Relaxed point defects in Ca3Si2O7 (P21/c)

Each is one defect in a periodic cell, named by the atoms that it adds and removes. Nearby atoms may have rearranged, and its site needn't be the most stable one. Unless it was free, the lattice is the bulk crystal's, which may come from another functional.

One interstitial P atom (Ca24O56PSi16, charge +1), loosely relaxed in r2SCAN:
97
Lattice="5.2063 0 -9.1866 7.8582 -8.89 0.0058 -7.8582 -8.89 -0.0058" pbc="T T T"
Ca 7.319 -12.761 -9.093
Ca 7.483 -3.885 -9.134
O 5.259 -14.818 -8.544
O 5.562 -6.125 -8.513
O 8.399 -7.955 -8.411
Si 4.573 -2.552 -8.38
Si 4.609 -11.499 -8.329
O 4.56 -9.902 -8.264
O 0.537 -7.95 -8.282
O 4.488 -0.941 -8.312
P 4.022 -6.886 -8.105
O 3.206 -12.099 -7.841
Ca 6.252 -8.507 -7.771
O 0.983 -5.25 -7.774
O 8.966 -5.322 -7.838
O 3.172 -3.132 -7.843
Ca 2.177 -9.698 -7.725
Ca 10.015 -9.703 -7.725
Ca -1.937 -8.212 -7.653
O 0.382 -11.158 -7.568
O 8.183 -11.106 -7.544
O 5.793 -3.119 -7.376
O 5.78 -12.037 -7.26
Si 8.608 -6.799 -7.303
Si 0.664 -6.734 -7.233
Si -0.833 -11.248 -6.507
O 4.436 -7.365 -6.474
Si 7.028 -11.268 -6.418
O 9.852 -7.502 -6.429
O 7.362 -6.841 -6.264
O 1.85 -7.325 -6.163
O -0.615 -6.792 -6.247
Ca 1.82 -12.646 -6.126
Ca 1.821 -3.727 -6.091
Ca 5.621 -14.143 -5.999
Ca 5.792 -5.179 -6.01
O -1.313 -9.822 -5.936
O 6.587 -9.818 -5.855
O -3.315 -7.643 -5.89
O 3.299 -14.252 -5.462
Si 3.173 -15.861 -5.386
O -0.494 -12.407 -5.435
O 7.409 -12.419 -5.37
Si 3.221 -6.809 -5.426
O 3.386 -5.225 -5.381
O 2.425 -10.272 -5.285
O 2.441 -1.447 -5.2
Ca 0.138 -8.442 -4.746
Ca 8.262 -8.38 -4.642
Ca -3.139 -9.439 -4.503
Ca 4.787 -9.384 -4.501
O 3.367 -7.502 -3.992
O 2.711 -16.339 -3.897
Si 1.97 -10.75 -3.791
O 5.749 -5.339 -3.788
O 1.869 -12.362 -3.712
O -2.138 -5.322 -3.726
Si 1.989 -1.927 -3.702
O 1.877 -3.533 -3.611
O 0.565 -10.138 -3.307
O 6.4 -7.989 -3.308
O 8.454 -10.165 -3.236
O -1.539 -7.994 -3.241
Ca -0.455 -12.485 -3.119
Ca -0.484 -3.622 -3.098
Ca 3.315 -13.989 -3.043
O -2.211 -11.006 -2.955
O 5.594 -11.019 -2.992
Ca 3.503 -5.025 -3.009
O 3.149 -10.183 -2.751
O -4.686 -10.264 -2.666
Si -1.893 -6.523 -2.682
Si 6.061 -6.519 -2.735
O -0.49 -14.73 -1.951
Si 4.395 -10.928 -1.911
Si -3.386 -10.955 -1.847
O -0.59 -5.924 -1.788
O -3.127 -6.501 -1.645
O 4.901 -6.52 -1.607
Ca 7.071 -9.551 -1.54
Ca -0.782 -9.527 -1.503
Ca 3.246 -8.054 -1.503
Ca -4.77 -8.058 -1.398
O 2.024 -5.688 -1.364
O -3.757 -12.418 -1.28
O 3.893 -12.347 -1.347
O 2.01 -14.598 -1.234
O 0.926 -8.065 -1.058
Si 0.71 -6.481 -0.95
O 0.753 -16.879 -0.889
Si 0.608 -15.268 -0.826
O -3.06 -9.784 -0.795
O 4.773 -9.786 -0.837
O -0.249 -3.061 -0.689
O -0.15 -11.988 -0.633
Ca -2.553 -4.771 -0.149
Ca -2.176 -13.904 -0.033

One interstitial P atom (Ca24O56PSi16, charge +3), loosely relaxed in r2SCAN:
97
Lattice="5.2063 0 -9.1866 7.8582 -8.89 0.0058 -7.8582 -8.89 -0.0058" pbc="T T T"
Ca 7.505 -3.884 -9.132
P 8.13 -9.8 -8.805
O 5.541 -14.755 -8.531
O 5.132 -5.847 -8.508
Si 4.754 -2.629 -8.466
O 4.693 -1.004 -8.456
Si 4.654 -11.429 -8.384
O 8.278 -8.216 -8.432
O 0.464 -7.9 -8.406
O 4.436 -9.839 -8.287
O 9.006 -5.516 -7.975
O 3.315 -3.156 -7.95
O 1.049 -5.236 -7.849
O 3.416 -12.222 -7.747
Ca 2.134 -9.649 -7.699
Ca -1.769 -8.268 -7.677
Ca 5.647 -8.093 -7.62
O 6.026 -11.833 -7.466
O 0.51 -11.257 -7.516
O 8.419 -10.633 -7.434
O 5.889 -3.124 -7.353
Si 8.546 -6.897 -7.346
Si 0.706 -6.73 -7.325
Ca 10.728 -9.625 -7.236
Si -0.727 -11.294 -6.467
O 2.007 -7.4 -6.506
Si 7.062 -11.08 -6.423
O 9.708 -7.615 -6.419
O 7.258 -6.837 -6.412
O -0.51 -6.754 -6.251
Ca 5.683 -14.071 -6.162
Ca 1.891 -12.697 -6.131
O -3.518 -7.985 -6.142
Ca 1.942 -3.765 -6.13
Ca 5.664 -5.199 -6.007
O -1.145 -9.829 -5.933
O 6.544 -9.688 -5.871
O 4.506 -7.626 -5.767
O 3.372 -14.403 -5.618
Si 3.161 -15.989 -5.473
O 7.533 -12.274 -5.498
O 3.367 -5.302 -5.466
O -0.443 -12.466 -5.396
Si 3.131 -6.895 -5.398
O 2.533 -10.264 -5.234
O 2.765 -1.626 -5.203
Ca 0.361 -8.333 -4.713
Ca 8.127 -8.239 -4.628
Ca -2.916 -9.46 -4.449
Ca 4.794 -9.405 -4.427
O 2.767 -16.397 -3.959
O 2.532 -7.311 -3.944
O -2.164 -5.306 -3.88
Si 2.038 -10.761 -3.767
Si 2.093 -1.95 -3.75
O 1.937 -12.37 -3.719
O 5.717 -5.399 -3.735
O 1.854 -3.541 -3.644
O 8.552 -10.102 -3.45
O -1.458 -7.941 -3.326
O 0.69 -10.069 -3.244
O 6.371 -8.045 -3.2
Ca 3.358 -14.05 -3.14
Ca -0.442 -12.554 -3.108
Ca -0.434 -3.639 -3.149
Ca 3.406 -5.028 -3.024
O -2.164 -11.03 -2.925
Si -1.87 -6.473 -2.795
O 3.24 -10.218 -2.685
Si 5.927 -6.588 -2.667
O 5.706 -10.924 -2.586
O -4.669 -10.305 -2.632
O -0.641 -5.74 -1.916
Si -3.355 -10.981 -1.827
Si 4.352 -11.033 -1.759
Ca 2.724 -7.855 -1.779
O -0.711 -14.807 -1.74
O 4.655 -6.646 -1.671
O -3.091 -6.522 -1.732
Ca 7.334 -9.622 -1.604
O 1.892 -14.617 -1.517
Ca -0.766 -9.54 -1.549
Ca -4.74 -8.086 -1.498
O -3.717 -12.454 -1.275
O 3.927 -12.484 -1.279
O 1.902 -5.679 -1.265
O 0.795 -16.898 -0.902
Si 0.601 -15.308 -0.86
O 0.602 -7.877 -0.851
O -3.046 -9.797 -0.784
Si 0.47 -6.262 -0.799
O 0.052 -3.084 -0.751
O -0.171 -11.93 -0.696
O 4.347 -9.981 -0.38
Ca -2.206 -13.874 -0.08
Ca -2.322 -5.022 -0.079
Ca 2.042 -12.981 -0.032

One interstitial P atom (Ca24O56PSi16, charge -2, atomic moments summing to 0.5 μB), loosely relaxed in r2SCAN:
97
Lattice="5.2063 0 -9.1866 7.8582 -8.89 0.0058 -7.8582 -8.89 -0.0058" pbc="T T T"
Ca 7.378 -12.834 -9.083
Ca 7.441 -4.003 -9.111
O 5.238 -14.876 -8.572
P 3.176 -7.283 -8.49
O 5.92 -5.751 -8.514
Si 4.648 -11.551 -8.374
O 4.692 -9.967 -8.369
O 8.273 -7.98 -8.38
Si 4.561 -2.508 -8.362
O 4.444 -0.897 -8.286
O 0.347 -8.136 -8.244
O 9.029 -5.352 -7.891
O 3.157 -3.126 -7.877
O 3.231 -12.088 -7.836
Ca 9.958 -9.705 -7.752
O 0.936 -5.265 -7.819
Ca 2.197 -9.753 -7.721
Ca 5.915 -8.197 -7.721
O 0.352 -11.23 -7.565
O 8.226 -11.177 -7.56
Ca -1.889 -8.201 -7.637
O 5.819 -12.089 -7.307
Si 0.905 -6.86 -7.346
Si 8.613 -6.809 -7.332
O 5.722 -3.068 -7.312
O 9.944 -7.511 -6.567
Si -0.851 -11.275 -6.489
Si 7.038 -11.258 -6.466
O -0.49 -6.801 -6.334
O 7.487 -6.766 -6.174
Ca 1.792 -12.665 -6.149
Ca 5.691 -5.303 -6.115
Ca 1.8 -3.828 -6.146
Ca 5.744 -14.197 -6.049
O 1.824 -7.413 -5.975
O -1.294 -9.839 -5.9
O 6.593 -9.808 -5.923
O 4.607 -7.583 -5.947
O -3.261 -7.611 -5.846
O 3.322 -14.237 -5.515
Si 3.182 -15.847 -5.449
O -0.516 -12.443 -5.429
O 7.404 -12.389 -5.382
O 3.376 -5.319 -5.437
O 2.382 -10.336 -5.285
Si 3.261 -6.934 -5.33
O 2.437 -1.397 -5.25
Ca 0.152 -8.387 -4.745
Ca 8.254 -8.374 -4.673
Ca -3.117 -9.424 -4.509
Ca 4.807 -9.326 -4.491
O 2.626 -16.307 -3.988
Si 1.939 -10.764 -3.781
O 3.193 -7.437 -3.782
O 5.721 -5.363 -3.791
O -2.097 -5.276 -3.795
Si 1.988 -1.912 -3.769
O 1.818 -12.379 -3.697
O 1.891 -3.515 -3.715
O 8.452 -10.173 -3.271
O 0.561 -10.117 -3.26
O 6.413 -8.007 -3.29
O -1.517 -7.93 -3.237
Ca 3.289 -13.992 -3.09
Ca -0.497 -12.505 -3.131
Ca 3.461 -5.061 -3.075
Ca -0.454 -3.611 -3.117
O -2.234 -11.017 -2.996
O 5.614 -11.019 -2.965
O 3.145 -10.213 -2.768
O -4.693 -10.267 -2.717
Si 6.038 -6.538 -2.737
Si -1.881 -6.448 -2.707
O -0.493 -14.75 -1.981
Si -3.414 -11.002 -1.891
Si 4.39 -10.934 -1.914
O -3.217 -6.44 -1.813
O -0.645 -5.765 -1.781
O 4.91 -6.559 -1.578
O 1.96 -5.659 -1.559
Ca 7.062 -9.559 -1.545
Ca -0.837 -9.402 -1.457
Ca 3.105 -8.001 -1.497
O 3.91 -12.367 -1.363
O 1.998 -14.625 -1.264
O -3.781 -12.463 -1.333
Ca -4.721 -8.074 -1.314
O 0.807 -7.916 -0.976
O 0.758 -16.905 -0.941
Si 0.598 -15.298 -0.856
Si 0.654 -6.31 -0.856
O -3.104 -9.866 -0.813
O 4.74 -9.777 -0.848
O -0.201 -12.14 -0.661
O -0.218 -2.963 -0.68
Ca -2.444 -4.84 -0.15
Ca -2.163 -13.885 -0.069

One interstitial P atom (Ca24O56PSi16, atomic moments summing to 0.5 μB), loosely relaxed in r2SCAN:
97
Lattice="5.2063 0 -9.1866 7.8582 -8.89 0.0058 -7.8582 -8.89 -0.0058" pbc="T T T"
Ca 3.077 -4.959 -9.171
Ca 7.4 -3.844 -9.154
Ca 7.408 -12.869 -9.051
Ca 3.029 -14.031 -9
O 5.329 -5.937 -8.565
O 5.533 -14.827 -8.47
O 8.057 -7.984 -8.471
Si 4.575 -11.441 -8.427
O 4.495 -9.826 -8.352
Si 4.594 -2.515 -8.291
O 0.505 -8.018 -8.229
O 4.496 -0.907 -8.24
O 3.128 -11.982 -7.991
O 8.77 -5.26 -7.95
O 1.178 -5.356 -7.813
O 3.189 -3.125 -7.8
Ca 9.974 -9.754 -7.726
Ca 2.161 -9.745 -7.73
Ca 5.891 -8.226 -7.721
Ca -1.777 -8.282 -7.628
O 0.36 -11.163 -7.515
O 8.178 -11.184 -7.529
Si 8.574 -6.803 -7.52
O 5.724 -12.045 -7.365
O 10.174 -7.35 -7.335
O 5.77 -3.082 -7.256
Si 0.842 -6.814 -7.215
Si 6.943 -11.301 -6.494
Si -0.826 -11.251 -6.414
O 2.157 -7.499 -6.438
O 3.504 -14.118 -6.313
Ca 1.785 -12.65 -6.201
O 7.648 -6.861 -6.191
Si 3.262 -15.687 -6.106
O -0.325 -6.784 -6.1
Ca 1.81 -3.768 -6.098
Ca 5.813 -14.187 -6.045
O -3.222 -7.596 -6.026
Ca 5.815 -5.309 -5.994
O 6.391 -9.892 -5.947
O 4.716 -7.569 -5.856
O -1.219 -9.798 -5.838
O 3.406 -5.32 -5.463
O -0.475 -12.44 -5.381
O 7.326 -12.435 -5.414
Si 3.311 -6.926 -5.388
O 2.338 -1.351 -5.256
O 2.451 -10.333 -5.229
Ca 7.732 -8.595 -4.697
Ca 0.421 -8.415 -4.621
Ca 4.624 -9.44 -4.478
Ca -3.053 -9.267 -4.459
P 2.132 -16.052 -4.246
O 2.876 -7.467 -3.91
Si 1.999 -10.879 -3.754
O -2.244 -5.369 -3.761
Si 1.959 -1.877 -3.757
O 1.962 -12.491 -3.748
O 5.744 -5.397 -3.71
O 1.872 -3.496 -3.72
O -4.425 -7.522 -3.422
O 0.593 -10.269 -3.285
O -1.417 -7.962 -3.267
O 8.396 -10.207 -3.233
Ca -0.477 -12.557 -3.083
O 6.225 -8.046 -3.13
Ca -0.483 -3.598 -3.124
O -2.23 -11.011 -2.984
Ca 3.416 -5.042 -3.008
Ca 3.497 -13.928 -2.863
O 5.6 -11.033 -2.943
O 3.135 -10.302 -2.671
O -4.713 -10.246 -2.721
Si -1.83 -6.512 -2.688
Si 5.971 -6.543 -2.596
O -0.516 -5.746 -1.966
Si -3.428 -10.964 -1.897
O -0.585 -14.805 -1.756
Si 4.436 -10.959 -1.823
Ca -0.791 -9.573 -1.583
Ca 7.081 -9.556 -1.462
Ca 3.058 -8.042 -1.517
O -2.897 -6.544 -1.466
O 4.768 -6.495 -1.522
O 2.032 -14.633 -1.309
O -3.851 -12.402 -1.333
Ca -4.659 -8.089 -1.257
O 1.998 -5.683 -1.33
O 4.058 -12.4 -1.204
O 0.689 -7.954 -1.036
O 0.816 -16.926 -0.851
Si 0.607 -6.348 -0.89
Si 0.67 -15.318 -0.796
O -3.085 -9.798 -0.829
O 4.764 -9.763 -0.8
O -0.132 -11.927 -0.709
O -0.2 -3.017 -0.601

One interstitial P atom (Ca24O56PSi16, charge +2, atomic moments summing to 0.6 μB), loosely relaxed in r2SCAN:
97
Lattice="5.2063 0 -9.1866 7.8582 -8.89 0.0058 -7.8582 -8.89 -0.0058" pbc="T T T"
Ca 7.295 -12.747 -9.085
Ca 7.505 -3.849 -9.144
O 5.279 -14.773 -8.532
O 5.426 -6.24 -8.512
O 8.455 -7.936 -8.431
Si 4.582 -2.592 -8.38
Si 4.595 -11.403 -8.321
O 4.535 -9.79 -8.251
O 0.536 -7.958 -8.283
O 4.503 -0.981 -8.315
P 4.005 -6.938 -8.054
O 3.19 -12.019 -7.857
O 3.181 -3.182 -7.85
Ca 6.403 -8.603 -7.773
O 1.033 -5.267 -7.79
O 8.977 -5.301 -7.826
Ca 2.12 -9.725 -7.727
Ca 10.046 -9.704 -7.715
Ca -1.951 -8.218 -7.654
O 0.364 -11.163 -7.568
O 8.161 -11.059 -7.547
O 5.795 -3.164 -7.368
Si 8.632 -6.785 -7.311
O 5.751 -11.966 -7.249
Si 0.654 -6.735 -7.244
Si -0.845 -11.261 -6.504
O 4.399 -7.382 -6.523
Si 7.027 -11.258 -6.402
O 9.845 -7.497 -6.411
O 7.346 -6.863 -6.315
O -0.623 -6.78 -6.263
O 1.842 -7.326 -6.164
Ca 1.836 -12.628 -6.123
Ca 1.825 -3.733 -6.093
Ca 5.612 -14.13 -6.014
Ca 5.838 -5.173 -5.954
O -1.337 -9.835 -5.948
O -3.321 -7.644 -5.894
O 6.605 -9.811 -5.812
O 3.3 -14.245 -5.466
Si 3.175 -15.854 -5.381
O -0.483 -12.405 -5.424
O 7.411 -12.438 -5.393
Si 3.193 -6.821 -5.403
O 3.417 -5.248 -5.421
O 2.434 -10.263 -5.291
O 2.44 -1.456 -5.204
Ca 0.107 -8.455 -4.775
Ca 8.276 -8.367 -4.615
Ca -3.153 -9.448 -4.515
Ca 4.802 -9.409 -4.476
O 3.378 -7.508 -3.985
O 2.713 -16.331 -3.891
Si 1.981 -10.74 -3.798
O 5.749 -5.332 -3.764
O 1.876 -12.352 -3.714
O -2.154 -5.324 -3.735
Si 1.989 -1.94 -3.706
O 1.883 -3.549 -3.623
O 0.573 -10.125 -3.327
O -1.548 -8.006 -3.26
O 6.402 -7.979 -3.287
O 8.456 -10.178 -3.235
Ca -0.439 -12.479 -3.114
Ca -0.482 -3.629 -3.112
Ca 3.307 -13.984 -3.046
O -2.21 -11.01 -2.969
O 5.599 -11.032 -2.974
Ca 3.508 -5.02 -2.992
O 3.158 -10.177 -2.752
O -4.689 -10.271 -2.669
Si -1.907 -6.536 -2.708
Si 6.066 -6.51 -2.707
O -0.492 -14.705 -1.928
Si -3.381 -10.951 -1.857
Si 4.392 -10.93 -1.902
O -0.591 -5.942 -1.816
Ca -0.778 -9.564 -1.559
O -3.117 -6.517 -1.642
O 4.897 -6.504 -1.589
Ca 7.078 -9.56 -1.532
Ca 3.262 -8.06 -1.503
Ca -4.781 -8.059 -1.406
O -3.744 -12.414 -1.284
O 3.878 -12.345 -1.339
O 2.004 -5.694 -1.306
O 2.015 -14.59 -1.228
O 0.905 -8.09 -1.036
Si 0.689 -6.51 -0.981
O 0.74 -16.864 -0.873
Si 0.612 -15.252 -0.812
O -3.051 -9.778 -0.805
O 4.776 -9.79 -0.829
O -0.24 -3.115 -0.684
O -0.144 -11.885 -0.623
Ca -2.566 -4.761 -0.21
Ca -2.163 -13.868 -0.019

One interstitial N atom (Ca24NO56Si16, charge -3), loosely relaxed in r2SCAN:
97
Lattice="5.2063 0 -9.1866 7.8582 -8.89 0.0058 -7.8582 -8.89 -0.0058" pbc="T T T"
Ca 7.448 -3.92 -9.184
Ca 7.506 -12.812 -9.09
Ca 2.997 -5.619 -8.735
O 5.484 -5.948 -8.569
O 5.284 -14.79 -8.511
Si 4.642 -11.413 -8.405
O 4.55 -9.808 -8.353
O 0.336 -7.957 -8.353
O 8.279 -7.973 -8.434
Si 4.624 -2.668 -8.446
O 4.438 -1.055 -8.299
O 3.253 -3.41 -8.068
O 3.261 -12.067 -7.911
O 9.04 -5.352 -7.935
Ca 2.139 -9.609 -7.75
O 0.854 -5.306 -7.828
Ca 10.019 -9.784 -7.745
Ca -1.856 -8.315 -7.652
O 0.391 -11.217 -7.614
Ca 5.943 -8.174 -7.619
O 8.291 -11.202 -7.485
O 5.831 -11.956 -7.373
Si 8.661 -6.821 -7.38
O 5.81 -3.18 -7.37
N 2.446 -7.402 -7.05
Si 0.804 -6.818 -7.138
O 9.958 -7.533 -6.588
Si -0.809 -11.305 -6.528
Si 7.048 -11.238 -6.45
O -0.619 -7.016 -6.279
Ca 1.865 -12.633 -6.2
O 7.53 -6.772 -6.233
Ca 5.749 -14.234 -6.069
Ca 1.761 -3.983 -6.068
O -1.297 -9.897 -5.95
Ca 5.792 -5.303 -6.023
O 6.635 -9.77 -5.923
O -3.278 -7.65 -5.884
O 4.732 -7.409 -5.897
O 3.346 -14.246 -5.561
Si 3.123 -6.777 -5.57
O 3.642 -5.161 -5.552
Si 3.195 -15.853 -5.465
O -0.416 -12.448 -5.457
O 7.299 -12.401 -5.369
O 2.484 -10.367 -5.356
O 1.417 -6.143 -5.253
O 2.493 -1.398 -5.267
Ca 8.254 -8.357 -4.697
Ca 4.746 -9.172 -4.553
Ca -2.993 -9.426 -4.538
Ca 0.469 -8.053 -4.527
O 2.64 -16.266 -3.987
O 3.091 -7.495 -3.984
Si 2.024 -10.765 -3.852
O -2.218 -5.369 -3.754
Si 2.031 -1.885 -3.785
O 1.891 -12.379 -3.739
O 5.789 -5.291 -3.731
O 1.898 -3.481 -3.668
O 0.65 -10.094 -3.354
O 8.509 -10.109 -3.293
O 6.47 -7.951 -3.266
Ca -0.424 -12.5 -3.166
O -1.502 -7.977 -3.234
Ca 3.404 -5.134 -3.187
Ca -0.451 -3.658 -3.11
Ca 3.35 -13.986 -3.039
O -2.172 -11.016 -2.987
O 5.695 -11.004 -2.952
O 3.219 -10.194 -2.834
O -4.641 -10.233 -2.74
Si -1.888 -6.512 -2.671
Si 6.055 -6.498 -2.708
O -0.546 -14.686 -1.856
Si -3.376 -10.96 -1.905
Si 4.437 -10.947 -1.942
O -0.584 -5.834 -1.867
Ca -0.743 -9.568 -1.588
Ca 7.089 -9.588 -1.56
Ca 3.127 -8.047 -1.554
O -3.069 -6.571 -1.572
O 4.855 -6.553 -1.626
O -3.771 -12.422 -1.359
O 3.897 -12.361 -1.435
Ca -4.803 -8.058 -1.364
O 2.02 -5.708 -1.419
O 1.979 -14.622 -1.296
O 0.776 -7.984 -1.036
O 0.68 -16.872 -0.896
O -3.045 -9.789 -0.853
O 4.745 -9.785 -0.856
Si 0.657 -6.38 -0.903
Si 0.595 -15.261 -0.791
O -0.158 -11.895 -0.725
O 0.054 -2.959 -0.739
Ca -2.179 -13.839 -0.117

One interstitial N atom (Ca24NO56Si16, charge -1), loosely relaxed in r2SCAN:
97
Lattice="5.2063 0 -9.1866 7.8582 -8.89 0.0058 -7.8582 -8.89 -0.0058" pbc="T T T"
Ca 7.462 -12.725 -9.119
Ca 7.449 -3.94 -9.123
O 5.242 -14.752 -8.496
O 5.391 -5.901 -8.526
Si 4.621 -11.4 -8.38
O 0.489 -7.987 -8.397
O 8.31 -7.987 -8.379
Si 4.625 -2.552 -8.366
O 4.49 -9.792 -8.292
O 4.508 -0.945 -8.293
O 3.232 -12.05 -7.897
O 9.006 -5.351 -7.88
O 1.188 -5.339 -7.876
O 3.234 -3.193 -7.88
Ca 2.145 -9.711 -7.766
Ca 10.03 -9.718 -7.713
Ca -1.795 -8.279 -7.686
O 0.401 -11.21 -7.575
Ca 6.005 -8.224 -7.646
O 8.278 -11.18 -7.54
O 5.807 -11.95 -7.341
Si 0.793 -6.808 -7.344
Si 8.63 -6.817 -7.317
O 5.802 -3.092 -7.312
Si -0.787 -11.267 -6.472
Si 7.066 -11.249 -6.468
O 2.056 -7.518 -6.482
O 9.917 -7.516 -6.488
O -0.405 -6.766 -6.257
Ca 1.847 -12.666 -6.154
O 7.424 -6.774 -6.243
Ca 5.714 -14.161 -6.083
O -3.158 -7.602 -6.078
Ca 5.696 -5.281 -6.058
Ca 1.839 -3.791 -6.145
O -1.178 -9.81 -5.908
O 6.63 -9.805 -5.914
O 4.619 -7.62 -5.915
O 3.358 -14.248 -5.614
Si 3.329 -15.86 -5.548
O 3.352 -5.366 -5.501
O -0.455 -12.445 -5.425
O 7.383 -12.435 -5.426
Si 3.229 -6.975 -5.431
O 2.462 -10.336 -5.28
O 2.452 -1.531 -5.278
Ca 0.382 -8.375 -4.694
Ca 8.253 -8.359 -4.655
Ca -3.065 -9.355 -4.501
Ca 4.849 -9.402 -4.506
N 3.179 -16.475 -3.977
O 2.784 -7.453 -3.937
Si 2.025 -10.813 -3.783
O -2.167 -5.354 -3.786
O 5.703 -5.368 -3.776
Si 1.998 -1.971 -3.775
O 1.901 -12.42 -3.705
O 1.858 -3.583 -3.691
O 1.874 -16.018 -3.426
O 0.643 -10.156 -3.288
O 8.476 -10.2 -3.278
O -1.423 -7.979 -3.29
O 6.397 -7.998 -3.259
Ca 3.28 -14.131 -3.055
Ca -0.443 -12.53 -3.141
Ca 3.399 -5.122 -3.05
Ca -0.476 -3.646 -3.146
O -2.196 -11.037 -2.995
O 5.684 -11.006 -2.962
O -4.689 -10.346 -2.718
O 3.209 -10.266 -2.738
Si -1.871 -6.531 -2.727
Si 6.028 -6.53 -2.706
O -0.567 -14.7 -1.871
Si -3.387 -11.005 -1.897
Si 4.477 -10.978 -1.887
O -0.581 -5.826 -1.876
Ca -0.774 -9.554 -1.573
O -3.032 -6.577 -1.602
O 4.822 -6.574 -1.624
Ca 7.114 -9.553 -1.545
Ca -4.834 -8.063 -1.539
Ca 3.085 -8.074 -1.47
O -3.765 -12.466 -1.322
O 4.081 -12.433 -1.325
O 1.994 -5.724 -1.336
O 1.982 -14.534 -1.145
O 0.741 -7.983 -0.92
O 0.697 -16.835 -0.826
Si 0.585 -15.222 -0.772
O -3.061 -9.828 -0.849
O 4.787 -9.807 -0.82
Si 0.607 -6.374 -0.843
O -0.118 -11.85 -0.689
O -0.128 -3.031 -0.669
Ca -2.193 -13.886 -0.05
Ca -2.226 -4.969 -0.115

One interstitial N atom (Ca24NO56Si16, charge +1, atomic moments summing to 1.5 μB), loosely relaxed in r2SCAN:
97
Lattice="5.2063 0 -9.1866 7.8582 -8.89 0.0058 -7.8582 -8.89 -0.0058" pbc="T T T"
Ca 7.348 -3.873 -9.155
Ca 7.431 -12.883 -9.06
O 5.383 -5.897 -8.528
O 5.57 -14.803 -8.434
Si 4.574 -11.457 -8.362
O 8.13 -7.977 -8.448
O 4.481 -9.843 -8.298
Si 4.593 -2.509 -8.321
O 4.486 -0.901 -8.25
O 0.467 -8.023 -8.213
O 8.863 -5.267 -7.99
O 3.174 -12.058 -7.848
Ca 9.97 -9.752 -7.771
O 1.168 -5.363 -7.84
O 3.192 -3.144 -7.849
Ca 2.153 -9.752 -7.676
Ca 5.923 -8.233 -7.695
O 0.37 -11.203 -7.562
Ca -1.798 -8.259 -7.633
O 8.22 -11.207 -7.548
Si 8.593 -6.775 -7.496
O 5.767 -12.017 -7.339
O 5.762 -3.066 -7.272
Si 0.819 -6.807 -7.213
O 10.138 -7.375 -7.103
Si -0.807 -11.256 -6.456
Si 7.008 -11.28 -6.484
O 2.138 -7.504 -6.458
Ca 1.76 -12.679 -6.169
O 7.624 -6.785 -6.199
O -0.336 -6.749 -6.086
Ca 1.83 -3.767 -6.118
Si 3.283 -15.761 -5.958
Ca 5.804 -14.142 -6.022
Ca 5.775 -5.293 -6.013
O -1.169 -9.794 -5.88
O 6.52 -9.845 -5.936
O -3.205 -7.64 -5.921
O 4.696 -7.579 -5.867
O 3.382 -14.211 -5.672
O 3.389 -5.332 -5.472
O -0.484 -12.429 -5.398
O 7.363 -12.423 -5.403
Si 3.291 -6.942 -5.404
O 2.367 -1.338 -5.279
O 2.422 -10.319 -5.24
Ca 7.904 -8.518 -4.728
Ca 0.446 -8.38 -4.608
N 2.349 -16.369 -4.482
Ca -2.942 -9.438 -4.504
Ca 4.703 -9.443 -4.504
O 2.835 -7.469 -3.927
Si 1.987 -10.849 -3.758
O -2.214 -5.376 -3.761
Si 1.99 -1.856 -3.776
O 1.894 -12.46 -3.73
O 5.757 -5.366 -3.723
O 1.897 -3.468 -3.717
O 2.991 -16.324 -3.422
O -1.461 -7.991 -3.266
O 0.604 -10.214 -3.249
O 8.46 -10.136 -3.234
O 6.318 -8.02 -3.198
Ca -0.457 -12.545 -3.1
Ca 3.381 -5.073 -3.054
Ca -0.454 -3.603 -3.116
Ca 3.456 -13.899 -2.977
O -2.202 -11.026 -2.95
O 5.638 -11.034 -2.963
O -4.654 -10.202 -2.766
O 3.166 -10.3 -2.713
Si -1.852 -6.532 -2.694
Si 5.978 -6.545 -2.644
Si -3.423 -10.954 -1.891
Si 4.457 -10.968 -1.86
O -0.591 -5.78 -1.882
O -0.628 -14.786 -1.733
O -3.022 -6.575 -1.571
O 4.734 -6.529 -1.613
Ca -0.786 -9.585 -1.536
Ca 7.089 -9.541 -1.492
Ca 3.033 -8.067 -1.521
O 1.982 -14.596 -1.372
O 1.962 -5.689 -1.367
O -3.859 -12.402 -1.344
O 4.067 -12.418 -1.264
Ca -4.688 -8.116 -1.202
O 0.677 -7.96 -0.971
O 0.802 -16.891 -0.852
Si 0.595 -6.353 -0.855
Si 0.648 -15.281 -0.782
O -3.098 -9.815 -0.795
O 4.775 -9.772 -0.834
O -0.244 -11.96 -0.674
O -0.173 -2.999 -0.63
Ca -2.32 -13.78 -0.13
Ca -2.184 -4.964 -0.039
